Relaxed crystal structures

Lu2Fe14Co3 (R-3m), relaxed in r2SCAN:
{"group": "R-3m", "cell": {"a": 8.466, "c": 12.244}, "sites": [["Lu", "6c", 0, 0, 0.3458], ["Fe", "6c", 0, 0, 0.0967], ["Co", "9d", 0.5, 0, 0.5], ["Fe", "18f", 0.295, 0, 0], ["Fe", "18h", 0.1663, 0.8337, 0.1768]]}
